Relaxed structures from a DFT study of Ti at the coincidence interface of Cu(111) with Ti(0001)

They can include metastable forms and reference structures, such as a clean host or a free molecule. Learned potentials proposed many of the starting structures, and made any amorphous part.

A periodic cell (Cu83Ti37), relaxed in r2SCAN with the first 21 atoms held:
120
Lattice="7.5846 4.379 0 -7.5846 4.379 0 0 0 23.9018" pbc="T T T"
Ti -0.795 1.485 19.975
Ti -3.324 2.944 19.976
Ti 1.733 2.944 19.976
Ti -5.852 4.404 19.991
Ti -0.795 4.404 19.991
Ti 4.261 4.404 19.991
Ti -3.324 5.864 19.975
Ti 1.733 5.864 19.975
Ti -0.795 7.323 19.976
Cu -2.06 2.221 22.222
Cu 0.474 2.211 22.222
Cu 2.997 2.221 22.222
Cu -3.33 4.401 22.222
Cu 1.727 4.401 22.222
Cu 6.783 4.401 22.222
Cu -2.054 6.59 22.222
Cu 0.469 6.6 22.222
Cu 3.002 6.59 22.222
Cu -5.852 4.404 22.43
Cu -0.795 4.404 22.43
Cu 4.261 4.404 22.43
Cu -0.791 1.487 0.439
Cu -3.323 5.866 0.439
Cu 1.736 5.863 0.439
Cu 1.736 1.505 0.483
Cu -4.569 3.666 0.482
Cu -2.073 3.666 0.483
Cu 0.487 3.666 0.483
Cu 2.983 3.667 0.484
Cu 5.544 3.666 0.483
Cu -0.792 5.884 0.482
Cu 4.264 5.883 0.483
Cu 0.455 8.046 0.483
Cu 0.472 0.756 2.53
Cu -3.32 2.946 2.547
Cu -0.791 2.944 2.531
Cu 1.736 2.946 2.543
Cu 4.265 2.944 2.53
Cu -4.582 5.136 2.531
Cu -2.064 5.14 2.522
Cu 0.473 5.136 2.53
Cu 2.999 5.136 2.531
Cu 5.537 5.14 2.523
Cu -0.792 7.325 2.548
Cu 1.737 7.314 2.522
Cu -2.048 2.218 4.602
Cu 0.474 2.215 4.591
Cu 3.005 2.217 4.591
Cu -5.845 4.389 4.579
Cu -3.32 4.411 4.601
Cu -0.803 4.415 4.579
Cu 1.738 4.408 4.591
Cu 4.282 4.414 4.578
Cu 6.8 4.41 4.601
Cu -2.058 6.598 4.6
Cu 0.476 6.591 4.601
Cu 3.002 6.59 4.6
Cu 1.741 1.466 6.63
Cu 0.46 3.688 6.631
Cu 3.025 3.687 6.632
Cu -0.776 1.493 6.674
Cu -4.578 3.669 6.657
Cu -2.058 3.681 6.659
Cu 5.545 3.688 6.659
Cu -3.325 5.874 6.673
Cu -0.801 5.871 6.658
Cu 1.741 5.854 6.673
Cu 4.276 5.871 6.659
Cu 0.481 8.042 6.659
Cu 0.459 0.706 8.735
Cu -3.313 2.946 8.732
Ti 1.743 2.947 8.75
Cu -0.8 2.955 8.735
Cu 4.325 2.952 8.735
Cu -4.577 5.118 8.732
Cu -2.055 5.115 8.731
Cu 3.02 5.146 8.735
Cu 0.443 5.182 8.734
Cu 5.517 5.153 8.732
Cu -0.786 7.328 8.725
Cu 1.764 7.331 8.732
Cu 0.5 2.101 10.849
Cu -2.006 2.308 10.818
Cu -3.412 4.403 10.812
Cu 6.674 4.399 10.813
Cu 1.629 4.455 10.847
Cu -1.974 6.495 10.814
Cu 3.065 6.516 10.815
Cu 0.53 6.714 10.816
Cu 3.099 2.294 10.852
Cu -5.834 4.42 10.885
Cu -0.779 4.393 10.884
Cu 4.255 4.407 10.885
Ti -2.497 1.442 13.1
Ti -5.039 2.975 13.099
Ti 0.025 3.005 13.112
Ti 5.085 2.986 13.098
Ti -7.491 4.394 13.1
Ti -2.439 4.408 13.1
Ti 2.64 4.388 13.113
Ti -5.054 5.813 13.113
Ti 0.016 5.826 13.098
Ti -0.791 1.485 15.317
Ti -3.327 2.942 15.32
Ti 1.73 2.942 15.329
Ti -3.329 5.871 15.317
Ti 1.726 5.859 15.317
Ti -0.799 7.321 15.327
Ti -5.855 4.395 15.373
Ti -0.802 4.408 15.372
Ti 4.267 4.404 15.373
Ti -2.481 1.478 17.749
Ti -5.01 2.946 17.749
Ti -7.528 4.402 17.749
Ti -2.474 4.402 17.749
Ti 0.046 5.856 17.75
Ti 0.046 2.949 17.752
Ti 5.103 2.948 17.75
Ti 2.587 4.402 17.751
Ti -5.012 5.854 17.751

A periodic cell (Cu83Ti37), relaxed in r2SCAN with the first 21 atoms held:
120
Lattice="7.5846 4.379 0 -7.5846 4.379 0 0 0 23.9018" pbc="T T T"
Ti -0.795 1.485 19.975
Ti -3.324 2.944 19.976
Ti 1.733 2.944 19.976
Ti -5.852 4.404 19.991
Ti -0.795 4.404 19.991
Ti 4.261 4.404 19.991
Ti -3.324 5.864 19.975
Ti 1.733 5.864 19.975
Ti -0.795 7.323 19.976
Cu -2.06 2.221 22.222
Cu 0.474 2.211 22.222
Cu 2.997 2.221 22.222
Cu -3.33 4.401 22.222
Cu 1.727 4.401 22.222
Cu 6.783 4.401 22.222
Cu -2.054 6.59 22.222
Cu 0.469 6.6 22.222
Cu 3.002 6.59 22.222
Cu -5.852 4.404 22.43
Cu -0.795 4.404 22.43
Cu 4.261 4.404 22.43
Cu -0.794 1.487 0.439
Cu -3.322 5.867 0.439
Cu 1.736 5.866 0.439
Cu 1.735 1.506 0.48
Cu -4.57 3.667 0.48
Cu -2.074 3.667 0.482
Cu 0.488 3.667 0.482
Cu 2.981 3.668 0.482
Cu 5.544 3.666 0.481
Cu -0.793 5.886 0.481
Cu 4.264 5.886 0.481
Cu 0.455 8.047 0.481
Cu 0.468 0.761 2.525
Cu -0.793 2.945 2.526
Cu 1.735 2.945 2.542
Cu 4.264 2.947 2.527
Cu -3.323 2.951 2.542
Cu -4.582 5.14 2.525
Cu -2.059 5.14 2.526
Cu 0.474 5.139 2.526
Cu 2.999 5.138 2.526
Cu 5.528 5.138 2.527
Cu -0.789 7.328 2.542
Cu 1.736 7.323 2.525
Cu -2.062 2.223 4.586
Cu 0.469 2.221 4.593
Cu 3.005 2.221 4.591
Cu -5.847 4.41 4.578
Cu -3.317 4.414 4.593
Cu -0.791 4.41 4.589
Cu 1.739 4.404 4.586
Cu 4.266 4.41 4.598
Cu 6.792 4.413 4.591
Cu -2.049 6.604 4.586
Cu 0.476 6.596 4.594
Cu 3 6.596 4.589
Cu -0.807 1.503 6.64
Cu 1.738 1.493 6.636
Cu -4.58 3.684 6.636
Cu -3.301 5.885 6.639
Cu 1.742 5.852 6.64
Cu 0.477 8.06 6.637
Cu -2.055 3.682 6.656
Cu 0.479 3.681 6.655
Cu 3.007 3.673 6.663
Cu 5.539 3.689 6.664
Cu -0.788 5.875 6.655
Cu 4.259 5.874 6.664
Cu 0.448 0.764 8.669
Cu 1.743 2.936 8.729
Cu -3.332 2.964 8.73
Cu -0.777 2.966 8.717
Cu 4.302 2.964 8.732
Cu -2.047 5.13 8.716
Cu 0.461 5.148 8.717
Cu 2.998 5.11 8.73
Cu -4.565 5.17 8.669
Cu 5.507 5.168 8.731
Cu -0.77 7.345 8.731
Cu 1.757 7.308 8.671
Cu 0.493 2.166 10.79
Cu -2.012 2.327 10.798
Cu 3.071 2.335 10.835
Ti -5.844 4.415 10.802
Cu -3.375 4.438 10.795
Cu 1.635 4.403 10.793
Cu 6.67 4.424 10.829
Cu -1.98 6.521 10.792
Cu 3.07 6.491 10.827
Cu 0.524 6.649 10.801
Cu -0.787 4.413 10.883
Cu 4.27 4.412 10.873
Ti 0.031 2.984 13.092
Ti 5.082 2.984 13.089
Ti -2.432 4.39 13.095
Ti 2.628 4.393 13.091
Ti 0.018 5.822 13.094
Ti 5.078 5.818 13.09
Ti -5.043 3.016 13.153
Ti -7.451 4.389 13.154
Ti -5.055 5.79 13.158
Ti -0.797 1.489 15.316
Ti -3.319 2.94 15.328
Ti 1.727 2.947 15.328
Ti -3.317 5.861 15.317
Ti 1.728 5.858 15.316
Ti -0.801 7.314 15.327
Ti -0.795 4.4 15.359
Ti 4.262 4.4 15.363
Ti -5.851 4.4 15.463
Ti -2.479 1.477 17.749
Ti 0.049 2.942 17.746
Ti -2.476 4.402 17.745
Ti 2.583 4.403 17.748
Ti 0.051 5.858 17.745
Ti -2.481 7.322 17.749
Ti -5.003 2.935 17.758
Ti -7.541 4.402 17.756
Ti -5.001 5.866 17.757

A periodic cell (Cu83Ti37), relaxed in r2SCAN with the first 21 atoms held:
120
Lattice="7.5846 4.379 0 -7.5846 4.379 0 0 0 23.9018" pbc="T T T"
Ti -0.795 1.485 19.975
Ti -3.324 2.944 19.976
Ti 1.733 2.944 19.976
Ti -5.852 4.404 19.991
Ti -0.795 4.404 19.991
Ti 4.261 4.404 19.991
Ti -3.324 5.864 19.975
Ti 1.733 5.864 19.975
Ti -0.795 7.323 19.976
Cu -2.06 2.221 22.222
Cu 0.474 2.211 22.222
Cu 2.997 2.221 22.222
Cu -3.33 4.401 22.222
Cu 1.727 4.401 22.222
Cu 6.783 4.401 22.222
Cu -2.054 6.59 22.222
Cu 0.469 6.6 22.222
Cu 3.002 6.59 22.222
Cu -5.852 4.404 22.43
Cu -0.795 4.404 22.43
Cu 4.261 4.404 22.43
Cu -0.792 1.488 0.441
Cu -3.321 5.866 0.441
Cu 1.736 5.866 0.441
Cu 1.735 1.508 0.48
Cu -4.567 3.668 0.482
Cu -2.074 3.669 0.484
Cu 0.49 3.668 0.482
Cu 2.982 3.668 0.483
Cu 5.546 3.668 0.482
Cu -0.792 5.884 0.48
Cu 4.267 5.888 0.479
Cu 0.454 8.047 0.483
Cu 0.471 0.759 2.529
Cu -0.79 2.946 2.523
Cu 4.265 2.945 2.527
Cu -3.319 2.951 2.548
Cu 1.738 2.95 2.549
Cu -4.587 5.142 2.523
Cu -2.058 5.139 2.53
Cu 0.476 5.139 2.529
Cu 3.005 5.143 2.522
Cu 5.532 5.139 2.529
Cu -0.792 7.321 2.542
Cu 1.737 7.325 2.527
Cu -2.05 2.221 4.59
Cu 0.473 2.22 4.588
Cu 3.002 2.222 4.601
Cu -5.849 4.411 4.596
Cu -3.329 4.421 4.585
Cu -0.788 4.41 4.585
Cu 1.754 4.421 4.583
Cu 4.272 4.412 4.593
Cu 6.796 4.398 4.583
Cu -2.056 6.596 4.6
Cu 0.477 6.594 4.599
Cu 3.005 6.603 4.597
Cu -0.786 1.472 6.639
Cu -2.061 3.69 6.637
Cu 0.5 3.695 6.633
Cu 1.728 1.498 6.662
Cu -4.585 3.693 6.657
Cu 3.019 3.686 6.657
Cu 5.536 3.676 6.656
Cu -3.324 5.876 6.668
Cu -0.792 5.863 6.663
Cu 1.752 5.878 6.664
Cu 4.274 5.879 6.658
Cu 0.478 8.047 6.658
Cu 0.498 0.711 8.735
Cu -3.346 2.956 8.723
Cu 1.786 2.951 8.728
Cu 4.292 2.96 8.739
Cu 2.998 5.118 8.732
Cu 5.494 5.134 8.725
Cu -4.594 5.158 8.73
Cu -2.07 5.154 8.736
Cu 0.474 5.198 8.726
Cu -0.787 7.342 8.728
Cu 1.764 7.336 8.735
Ti -0.755 2.95 8.76
Cu -2.07 2.323 10.844
Cu 3.072 2.319 10.831
Cu -3.415 4.42 10.796
Cu 1.61 4.404 10.797
Cu 6.684 4.444 10.797
Cu -1.989 6.532 10.816
Cu 3.037 6.502 10.81
Cu 0.519 6.71 10.828
Cu 0.568 2.108 10.856
Cu -5.827 4.4 10.891
Cu -0.809 4.44 10.918
Cu 4.262 4.419 10.894
Ti -5.026 2.986 13.095
Ti 0.02 2.998 13.104
Ti 5.08 2.985 13.101
Ti -7.49 4.409 13.092
Ti -2.445 4.405 13.092
Ti 2.614 4.402 13.088
Ti -5.039 5.826 13.12
Ti 0.022 5.837 13.13
Ti 5.084 5.819 13.139
Ti -0.782 1.487 15.327
Ti -3.332 2.957 15.327
Ti 1.724 2.957 15.327
Ti -3.317 5.865 15.325
Ti 1.746 5.863 15.322
Ti -0.805 7.342 15.326
Ti -5.862 4.393 15.368
Ti -0.812 4.397 15.369
Ti 4.247 4.393 15.37
Ti -2.485 1.475 17.747
Ti -5.014 5.854 17.745
Ti 0.045 5.855 17.748
Ti -5.012 2.952 17.751
Ti 0.044 2.953 17.752
Ti 5.1 2.951 17.753
Ti -7.525 4.403 17.752
Ti -2.47 4.403 17.752
Ti 2.587 4.402 17.751

A periodic cell (Cu83Ti37, net moment 0.6 μB), relaxed in r2SCAN with the first 21 atoms held:
120
Lattice="7.5846 4.379 0 -7.5846 4.379 0 0 0 23.9018" pbc="T T T"
Ti -0.795 1.485 19.975
Ti -3.324 2.944 19.976
Ti 1.733 2.944 19.976
Ti -5.852 4.404 19.991
Ti -0.795 4.404 19.991
Ti 4.261 4.404 19.991
Ti -3.324 5.864 19.975
Ti 1.733 5.864 19.975
Ti -0.795 7.323 19.976
Cu -2.06 2.221 22.222
Cu 0.474 2.211 22.222
Cu 2.997 2.221 22.222
Cu -3.33 4.401 22.222
Cu 1.727 4.401 22.222
Cu 6.783 4.401 22.222
Cu -2.054 6.59 22.222
Cu 0.469 6.6 22.222
Cu 3.002 6.59 22.222
Cu -5.852 4.404 22.43
Cu -0.795 4.404 22.43
Cu 4.261 4.404 22.43
Cu -0.803 1.498 0.44
Cu -3.333 5.876 0.442
Cu 1.724 5.878 0.441
Cu 1.724 1.517 0.479
Cu -4.577 3.677 0.483
Cu -2.084 3.678 0.481
Cu 0.479 3.675 0.483
Cu 2.971 3.678 0.481
Cu 5.534 3.677 0.484
Cu -0.802 5.896 0.48
Cu 4.252 5.894 0.481
Cu 0.443 8.057 0.482
Cu 0.452 0.778 2.527
Cu -3.337 2.967 2.546
Cu -0.81 2.964 2.527
Cu 1.719 2.966 2.547
Cu 4.245 2.965 2.528
Cu -4.603 5.159 2.525
Cu -2.076 5.159 2.526
Cu 0.456 5.156 2.525
Cu 2.978 5.158 2.527
Cu 5.513 5.159 2.526
Cu -0.811 7.346 2.547
Cu 1.718 7.344 2.527
Cu -2.08 2.247 4.597
Cu 0.445 2.247 4.59
Cu 2.978 2.246 4.597
Cu -5.873 4.437 4.591
Cu -3.349 4.444 4.586
Cu -0.817 4.437 4.588
Cu 1.711 4.439 4.595
Cu 4.243 4.441 4.584
Cu 6.768 4.44 4.593
Cu -2.084 6.627 4.598
Cu 0.449 6.621 4.587
Cu 2.974 6.627 4.595
Cu -2.095 3.724 6.636
Cu 0.442 3.718 6.65
Cu 2.981 3.72 6.638
Cu 0.443 8.085 6.64
Cu -0.822 1.529 6.657
Cu 1.701 1.529 6.652
Cu -4.615 3.726 6.655
Cu 5.502 3.729 6.653
Cu -3.353 5.911 6.67
Cu -0.825 5.904 6.654
Cu 1.705 5.904 6.66
Cu 4.232 5.91 6.66
Cu 0.428 0.776 8.712
Cu -3.366 3.013 8.711
Cu -0.832 3.013 8.697
Cu 1.714 3.01 8.7
Cu 4.26 3.015 8.717
Cu -4.648 5.214 8.733
Cu -2.101 5.164 8.72
Cu 0.418 5.19 8.727
Cu 2.965 5.165 8.713
Cu 5.485 5.216 8.737
Cu -0.828 7.372 8.703
Cu 1.716 7.375 8.708
Cu -2.114 2.398 10.81
Cu 3.053 2.391 10.8
Cu 6.626 4.415 10.801
Cu -3.473 4.489 10.808
Cu 1.621 4.522 10.806
Cu -2.04 6.553 10.774
Cu 3.007 6.574 10.771
Cu 0.465 6.743 10.791
Ti 0.457 2.221 10.856
Cu -5.876 4.414 10.858
Cu -0.834 4.475 10.893
Cu 4.229 4.479 10.874
Ti -4.988 2.944 13.093
Ti 2.644 4.321 13.084
Ti -7.461 4.413 13.085
Ti -2.429 4.366 13.077
Ti -5.043 5.811 13.08
Ti 0.062 5.819 13.073
Ti 5.156 5.777 13.084
Ti -2.464 7.321 13.094
Ti 0.054 2.966 13.281
Ti -3.272 2.913 15.309
Ti -3.317 5.828 15.31
Ti 1.742 5.812 15.3
Ti -0.759 7.305 15.316
Ti -0.794 1.423 15.384
Ti 1.797 2.916 15.386
Ti -5.838 4.393 15.361
Ti -0.8 4.429 15.379
Ti 4.277 4.392 15.354
Ti -5.002 2.94 17.74
Ti -2.463 4.394 17.749
Ti 0.056 5.848 17.749
Ti -2.476 7.322 17.734
Ti -2.482 1.464 17.756
Ti 0.047 2.954 17.753
Ti -7.51 4.391 17.754
Ti 2.601 4.4 17.755
Ti -5.002 5.838 17.754

A periodic cell (Cu84Ti37), relaxed in r2SCAN with the first 21 atoms held:
121
Lattice="7.5846 4.379 0 -7.5846 4.379 0 0 0 23.9018" pbc="T T T"
Ti -0.795 1.485 19.975
Ti -3.324 2.944 19.976
Ti 1.733 2.944 19.976
Ti -5.852 4.404 19.991
Ti -0.795 4.404 19.991
Ti 4.261 4.404 19.991
Ti -3.324 5.864 19.975
Ti 1.733 5.864 19.975
Ti -0.795 7.323 19.976
Cu -2.06 2.221 22.222
Cu 0.474 2.211 22.222
Cu 2.997 2.221 22.222
Cu -3.33 4.401 22.222
Cu 1.727 4.401 22.222
Cu 6.783 4.401 22.222
Cu -2.054 6.59 22.222
Cu 0.469 6.6 22.222
Cu 3.002 6.59 22.222
Cu -5.852 4.404 22.43
Cu -0.795 4.404 22.43
Cu 4.261 4.404 22.43
Cu -0.795 1.495 0.43
Cu -3.323 5.873 0.425
Cu 1.73 5.875 0.426
Cu 1.733 1.515 0.469
Cu -4.568 3.674 0.469
Cu -2.077 3.673 0.471
Cu 0.484 3.674 0.472
Cu 2.977 3.674 0.47
Cu 5.544 3.675 0.466
Cu -0.794 5.895 0.466
Cu 4.261 5.892 0.469
Cu 0.453 8.055 0.472
Cu 0.468 0.777 2.509
Cu -3.323 2.957 2.525
Cu -0.798 2.955 2.513
Cu 1.727 2.962 2.527
Cu 4.259 2.96 2.495
Cu -4.585 5.153 2.503
Cu -2.06 5.152 2.497
Cu 0.467 5.155 2.505
Cu 2.986 5.153 2.501
Cu 5.527 5.151 2.507
Cu -0.794 7.345 2.519
Cu 1.736 7.34 2.504
Cu -3.318 4.426 4.549
Cu 4.247 4.433 4.539
Cu -2.058 6.62 4.541
Cu -2.059 2.229 4.58
Cu 0.462 2.24 4.58
Cu 2.996 2.244 4.553
Cu -5.846 4.434 4.556
Cu -0.796 4.424 4.554
Cu 1.718 4.435 4.566
Cu 6.796 4.439 4.566
Cu 0.475 6.628 4.555
Cu 2.995 6.612 4.564
Cu 1.732 1.517 6.613
Cu -4.579 3.691 6.592
Cu -2.047 3.699 6.607
Cu 0.462 3.715 6.639
Cu 2.974 3.725 6.594
Cu 5.503 3.73 6.559
Cu -3.317 5.896 6.578
Cu -0.775 5.897 6.574
Cu 1.726 5.902 6.631
Cu 4.256 5.887 6.635
Cu 0.484 8.101 6.615
Cu -0.792 1.516 6.67
Cu -0.874 7.389 8.546
Cu -3.276 2.994 8.646
Cu 4.201 3.01 8.576
Cu -4.569 5.119 8.601
Cu -2.005 5.195 8.589
Cu -0.735 3.006 8.724
Cu 1.738 2.961 8.65
Cu 2.975 5.205 8.709
Cu 5.496 5.2 8.738
Cu 1.736 7.344 8.7
Cu 0.471 0.75 8.754
Cu 0.483 5.206 8.753
Cu -3.041 4.497 10.634
Cu -2.295 6.749 10.596
Cu 2.911 1.979 10.653
Cu 3.655 4.169 10.831
Ti 0.051 7.503 10.835
Cu -3.607 2.156 10.922
Cu 1.153 3.597 10.919
Cu -5.28 4.023 10.859
Cu -0.699 5.035 10.945
Cu 1.776 5.84 10.92
Cu -1.338 2.749 11.022
Cu 0.592 1.305 11.121
Cu 5.901 4.764 11.062
Ti -5.019 2.922 13.135
Ti -2.462 4.36 13.074
Ti 2.57 4.392 13.126
Ti -5.057 5.835 13.086
Ti -2.421 7.311 13.067
Ti -2.48 1.47 13.192
Ti 0.035 2.945 13.196
Ti 0.083 5.908 13.209
Ti 0.04 8.724 13.295
Ti -3.324 5.857 15.301
Ti -0.797 1.493 15.424
Ti 1.736 2.929 15.37
Ti -3.319 2.95 15.371
Ti -5.828 4.395 15.393
Ti -0.821 4.399 15.375
Ti 4.277 4.365 15.354
Ti 1.748 5.859 15.385
Ti -0.835 7.303 15.464
Ti -2.459 4.408 17.747
Ti -2.49 1.454 17.761
Ti 5.079 2.944 17.756
Ti -5.015 2.955 17.768
Ti 0.043 2.962 17.77
Ti -7.507 4.404 17.777
Ti 2.605 4.398 17.761
Ti -5.007 5.841 17.752
Ti 0.051 5.831 17.771

A slab (Cu83Ti37, net moment 9.8 μB), relaxed in r2SCAN with the first 21 atoms held:
120
Lattice="7.5846 4.379 0 -7.5846 4.379 0 0 0 34.55" pbc="T T F"
Ti -0.796 1.485 13.37
Ti -3.325 2.944 13.371
Ti 1.732 2.944 13.371
Ti -5.853 4.404 13.387
Ti -0.796 4.404 13.387
Ti 4.26 4.404 13.387
Ti -3.324 5.863 13.37
Ti 1.732 5.863 13.37
Ti -0.796 7.323 13.371
Cu -2.06 2.221 15.617
Cu 0.474 2.211 15.617
Cu 2.997 2.221 15.617
Cu -3.33 4.401 15.617
Cu 1.726 4.401 15.617
Cu 6.783 4.401 15.617
Cu -2.054 6.59 15.617
Cu 0.468 6.6 15.617
Cu 3.002 6.59 15.617
Cu -5.853 4.404 15.825
Cu -0.796 4.404 15.825
Cu 4.26 4.404 15.825
Ti -2.477 1.484 6.496
Ti -5.006 2.937 6.493
Ti 0.05 2.937 6.492
Ti -7.539 4.4 6.497
Ti -2.483 4.4 6.497
Ti 2.574 4.4 6.497
Ti -5.006 5.863 6.496
Ti 0.051 5.863 6.496
Ti -2.478 7.316 6.492
Ti -0.793 1.483 8.697
Ti -3.324 2.94 8.697
Ti 1.732 2.94 8.696
Ti -5.849 4.398 8.691
Ti -0.792 4.399 8.691
Ti 4.264 4.398 8.691
Ti -3.322 5.862 8.697
Ti 1.735 5.862 8.697
Ti -0.796 7.319 8.697
Ti -2.491 1.467 11.146
Ti -5.017 2.96 11.146
Ti 0.038 2.959 11.145
Ti 5.095 2.959 11.146
Ti -7.518 4.402 11.146
Ti -2.462 4.402 11.146
Ti 2.595 4.402 11.145
Ti -5.019 5.846 11.146
Ti 0.038 5.846 11.146
Cu -0.792 1.487 17.744
Cu -3.32 5.865 17.744
Cu 1.736 5.865 17.743
Cu 1.735 1.507 17.783
Cu -4.567 3.667 17.784
Cu -2.074 3.668 17.788
Cu 0.488 3.668 17.786
Cu 2.982 3.668 17.786
Cu 5.545 3.669 17.784
Cu -0.792 5.884 17.783
Cu 4.266 5.886 17.782
Cu 0.455 8.048 17.786
Cu 0.47 0.76 19.836
Cu -0.792 2.945 19.833
Cu 4.265 2.945 19.833
Cu -4.586 5.141 19.83
Cu -2.058 5.138 19.837
Cu 0.474 5.138 19.837
Cu 3.003 5.141 19.831
Cu 5.531 5.139 19.837
Cu -0.792 7.322 19.848
Cu 1.736 7.324 19.834
Cu -3.32 2.948 19.855
Cu 1.736 2.948 19.855
Cu -2.052 2.219 21.907
Cu 0.471 2.219 21.907
Cu 3.001 2.221 21.908
Cu -5.849 4.41 21.903
Cu -3.326 4.415 21.898
Cu -0.79 4.407 21.902
Cu 1.746 4.415 21.897
Cu 4.27 4.41 21.904
Cu 6.795 4.402 21.898
Cu -2.055 6.595 21.908
Cu 0.476 6.594 21.909
Cu 3.004 6.599 21.908
Cu -0.789 1.481 23.969
Cu 1.732 1.494 23.978
Cu -4.587 3.685 23.968
Cu -2.062 3.684 23.967
Cu 0.484 3.685 23.966
Cu 3.009 3.685 23.968
Cu 5.533 3.673 23.968
Cu -3.325 5.87 23.969
Cu -0.789 5.861 23.978
Cu 1.746 5.871 23.971
Cu 4.273 5.872 23.98
Cu 0.472 8.052 23.967
Cu 0.499 0.737 26.044
Cu -3.349 2.945 26.045
Cu 1.774 2.946 26.044
Cu 4.269 2.952 26.024
Cu -4.576 5.139 26.035
Cu 3.001 5.139 26.037
Cu 5.511 5.115 26.046
Cu -2.062 5.172 26.044
Cu 0.489 5.172 26.045
Cu -0.787 7.335 26.035
Cu 1.741 7.331 26.024
Ti -0.788 2.951 26.155
Cu 3.024 2.209 28.085
Cu -5.823 4.402 28.084
Cu -3.302 4.404 28.08
Cu 1.729 4.404 28.081
Cu 4.248 4.401 28.086
Cu 6.798 4.426 28.079
Cu -2.049 6.623 28.084
Cu 0.475 6.623 28.085
Cu 2.986 6.588 28.086
Cu -2.071 2.211 28.204
Cu 0.497 2.21 28.203
Cu -0.787 4.434 28.202

A slab (Cu83Ti37, net moment 10.7 μB), relaxed in r2SCAN with the first 21 atoms held:
120
Lattice="7.5846 4.379 0 -7.5846 4.379 0 0 0 34.55" pbc="T T F"
Ti -0.796 1.485 13.37
Ti -3.325 2.944 13.371
Ti 1.732 2.944 13.371
Ti -5.853 4.404 13.387
Ti -0.796 4.404 13.387
Ti 4.26 4.404 13.387
Ti -3.324 5.863 13.37
Ti 1.732 5.863 13.37
Ti -0.796 7.323 13.371
Cu -2.06 2.221 15.617
Cu 0.474 2.211 15.617
Cu 2.997 2.221 15.617
Cu -3.33 4.401 15.617
Cu 1.726 4.401 15.617
Cu 6.783 4.401 15.617
Cu -2.054 6.59 15.617
Cu 0.468 6.6 15.617
Cu 3.002 6.59 15.617
Cu -5.853 4.404 15.825
Cu -0.796 4.404 15.825
Cu 4.26 4.404 15.825
Ti 0.043 0.028 6.497
Ti -2.48 1.49 6.496
Ti 2.576 1.49 6.497
Ti -5.008 2.944 6.493
Ti 0.048 2.944 6.493
Ti -2.485 4.407 6.497
Ti 2.571 4.407 6.498
Ti 0.048 5.869 6.496
Ti -2.48 7.323 6.493
Ti -0.795 1.489 8.697
Ti -3.326 2.946 8.697
Ti 1.73 2.946 8.697
Ti -5.851 4.404 8.691
Ti -0.795 4.404 8.691
Ti 4.262 4.405 8.691
Ti -3.324 5.868 8.697
Ti 1.733 5.868 8.697
Ti -0.798 7.325 8.697
Ti -2.491 1.469 11.146
Ti -5.018 2.961 11.146
Ti 0.038 2.961 11.145
Ti 5.094 2.961 11.146
Ti -7.519 4.404 11.146
Ti -2.463 4.404 11.146
Ti 2.593 4.403 11.146
Ti -5.019 5.848 11.146
Ti 0.037 5.848 11.146
Cu -0.792 1.486 17.742
Cu -3.32 5.864 17.744
Cu 1.735 5.866 17.744
Cu 1.735 1.506 17.783
Cu -4.568 3.666 17.785
Cu -2.073 3.666 17.785
Cu 0.487 3.665 17.783
Cu 2.982 3.666 17.785
Cu 5.543 3.666 17.785
Cu -0.792 5.885 17.785
Cu 4.263 5.884 17.785
Cu 0.455 8.046 17.786
Cu 0.47 0.76 19.836
Cu -0.79 2.943 19.836
Cu 4.263 2.943 19.835
Cu -4.584 5.138 19.834
Cu -2.057 5.136 19.835
Cu 0.474 5.136 19.834
Cu 2.997 5.136 19.835
Cu 5.532 5.138 19.834
Cu 1.737 7.324 19.835
Cu -3.319 2.946 19.853
Cu 1.735 2.946 19.854
Cu -0.792 7.328 19.853
Cu -2.053 2.218 21.907
Cu 0.472 2.216 21.91
Cu 3.001 2.217 21.908
Cu -5.849 4.406 21.903
Cu -3.322 4.41 21.902
Cu -0.792 4.405 21.903
Cu 1.737 4.407 21.908
Cu 4.268 4.408 21.898
Cu 6.795 4.409 21.907
Cu -2.057 6.595 21.904
Cu 0.474 6.592 21.902
Cu 2.999 6.595 21.904
Cu -0.79 1.488 23.972
Cu 1.738 1.487 23.971
Cu -4.586 3.679 23.969
Cu -2.058 3.68 23.97
Cu 0.473 3.678 23.971
Cu 3.007 3.68 23.969
Cu 5.534 3.679 23.968
Cu -3.322 5.87 23.971
Cu -0.791 5.863 23.969
Cu 1.739 5.862 23.971
Cu 4.27 5.869 23.968
Cu 0.475 8.052 23.97
Cu 0.475 0.763 26.043
Cu -0.785 2.947 26.043
Cu 1.738 2.947 26.043
Cu -3.326 2.957 26.029
Cu 4.278 2.957 26.029
Cu -4.589 5.143 26.032
Cu -2.064 5.141 26.028
Cu 0.475 5.128 26.032
Cu 3.016 5.143 26.029
Cu 5.54 5.143 26.032
Cu -0.786 7.316 26.029
Cu 1.736 7.316 26.028
Cu -2.094 2.216 28.085
Cu 3.045 2.218 28.084
Cu -5.824 4.374 28.084
Cu -3.317 4.408 28.093
Cu -0.808 4.444 28.084
Cu 1.759 4.445 28.084
Cu 4.267 4.408 28.094
Cu 6.773 4.374 28.085
Cu -2.053 6.597 28.089
Cu 0.475 6.598 28.093
Cu 3.003 6.598 28.089
Ti 0.475 2.219 28.254
